Relaxed structures from a DFT study of the etch step (*N)SiF3 + HF(g) + HF(g) → *NH + HF(g) + SiF4(g) (HF breaking the last Si-N back bond, with a second HF as the proton's relay; once the site has reacted with 2 HF) on β-Si3N4(0001) with 6.0 OH and 6.0 NH per nm²

They can include metastable forms, forms that only their symmetry keeps from distorting, and reference structures, such as a clean host or a free molecule. Many lattices were held, and may come from another functional. Learned potentials proposed many of the starting structures, and made any amorphous part.

A slab (5 F, 39 H, 60 N, 8 O and 45 Si atoms), relaxed in r2SCAN+rVV10 with the first 60 atoms held:
157
Lattice="13.1581 0 0 -6.5791 11.3953 0 0 0 27.5" pbc="T T F"
H 10.907 0.976 6
H 6.859 1.361 6
H 1.971 1.461 6
H 4.328 4.775 6
H 0.28 5.159 6
H 8.55 5.26 6
H -2.251 8.573 6
H 6.859 8.958 6
H 1.971 9.058 6
H 4.546 1.866 6.36
H -0.657 2.727 6.36
H 9.269 3.005 6.359
H -2.033 5.664 6.36
H 5.922 6.525 6.36
H 2.689 6.803 6.359
H 4.546 9.463 6.36
H -0.657 10.323 6.36
H -3.89 10.602 6.359
N 8.772 0 7.197
Si 10.487 0.212 7.197
Si 7.731 1.379 7.197
Si 1.52 2.207 7.197
N -0.203 2.392 7.197
N 4.609 2.426 7.197
N 8.752 2.779 7.197
N 2.193 3.798 7.197
Si 3.908 4.011 7.197
Si 1.152 5.177 7.197
Si 8.099 6.006 7.197
N -1.97 6.225 7.197
N 6.376 6.191 7.197
N 2.173 6.577 7.197
N -4.386 7.597 7.197
Si -2.672 7.809 7.197
Si 7.731 8.975 7.197
Si 1.52 9.804 7.197
N -0.203 9.989 7.197
N 4.609 10.023 7.197
N -4.406 10.375 7.197
N 4.386 0 8.649
N 10.985 1.02 8.649
N 1.97 1.372 8.649
N 6.783 1.406 8.649
Si 5.059 1.591 8.649
Si -1.152 2.42 8.649
Si 9.251 3.586 8.649
N -2.193 3.799 8.649
N 4.406 4.818 8.649
N 0.203 5.205 8.649
N 8.549 5.171 8.649
Si -1.52 5.389 8.649
Si 5.427 6.218 8.649
Si 2.672 7.384 8.649
N 4.386 7.597 8.649
N -2.173 8.617 8.649
N 1.97 8.969 8.649
N 6.782 9.003 8.649
Si 5.059 9.188 8.649
Si -1.152 10.017 8.649
Si -3.908 11.183 8.649
N 8.769 0.009 10.095
Si 10.488 0.199 10.091
Si 7.742 1.397 10.093
Si 1.5 2.209 10.095
N -0.222 2.401 10.097
N 4.628 2.419 10.091
N 8.763 2.799 10.101
Si 3.918 3.996 10.105
Si 1.162 5.186 10.108
Si 8.084 6.005 10.097
N -1.939 6.208 10.109
N 6.353 6.188 10.103
N 2.178 6.593 10.1
N -4.382 7.588 10.116
Si -2.659 7.791 10.101
Si 7.742 8.979 10.097
Si 1.507 9.819 10.09
N -0.218 9.987 10.1
N 4.617 10.01 10.095
N -4.385 10.371 10.096
N 2.2 3.798 10.174
N 10.981 0.996 11.534
N 2.015 1.336 11.46
N 6.794 1.435 11.538
Si 5.077 1.567 11.537
Si 2.655 7.435 11.549
N 1.96 9.005 11.538
N 6.802 9.015 11.549
Si -1.178 2.4 11.557
Si 9.242 3.608 11.568
N 4.397 4.809 11.574
N 0.243 5.169 11.579
N 8.517 5.177 11.55
Si -1.489 5.378 11.577
Si 5.404 6.233 11.558
N -2.161 8.586 11.552
Si 5.082 9.204 11.567
Si -1.146 9.98 11.574
Si -3.889 11.168 11.559
N -2.194 3.801 11.662
N 4.38 7.616 11.652
N -2.168 11.372 11.669
H 2.261 1.965 12.219
N 4.501 2.429 12.904
N 2.131 6.585 12.925
Si 10.452 0.235 13.011
Si 7.721 1.368 13.002
N -0.298 2.343 13.012
N 8.738 2.753 12.978
Si 3.953 4.031 13.049
Si 8.125 6.031 13.011
N -2.01 6.247 12.97
N 6.407 6.237 12.974
Si -2.691 7.826 13.024
Si 7.735 8.982 13.022
Si 1.55 9.819 13.017
N -0.158 9.975 12.991
N 4.571 10.063 12.965
N -4.428 10.366 12.972
N 8.754 0.017 13.081
H 0.506 1.742 13.106
Si 1.158 5.215 13.056
N -4.39 7.61 13.132
H 4.168 1.807 13.633
H 9.516 2.618 13.631
H -0.271 3.146 13.622
N 2.283 3.957 13.578
H -2.456 5.624 13.645
H 6.131 6.998 13.603
H -0.473 10.691 13.647
H 2.676 6.824 13.749
H 4.155 9.441 13.659
H -3.776 10.421 13.751
H 5.569 5.188 13.986
H 11.709 1.562 14.169
H 8.471 4.235 14.212
O 10.848 1.111 14.323
O 6.746 1.297 14.314
O 4.713 4.775 14.323
O 0.158 5.127 14.345
O 8.622 5.192 14.316
O -2.238 8.67 14.34
O 6.76 8.892 14.328
H -1.314 8.963 14.285
O 2.175 9.073 14.312
H 6.073 9.576 14.342
H 6.1 2.011 14.386
H -0.559 5.78 14.352
H 1.703 8.464 14.904
H 4.159 5.882 15.112
Si 2.1 3.407 15.185
F 3.235 2.323 15.441
F 0.764 2.649 15.517
F 3.834 6.738 15.491
H 2.322 6.929 16.099
F 1.444 7.286 16.131
F 2.315 4.508 16.284
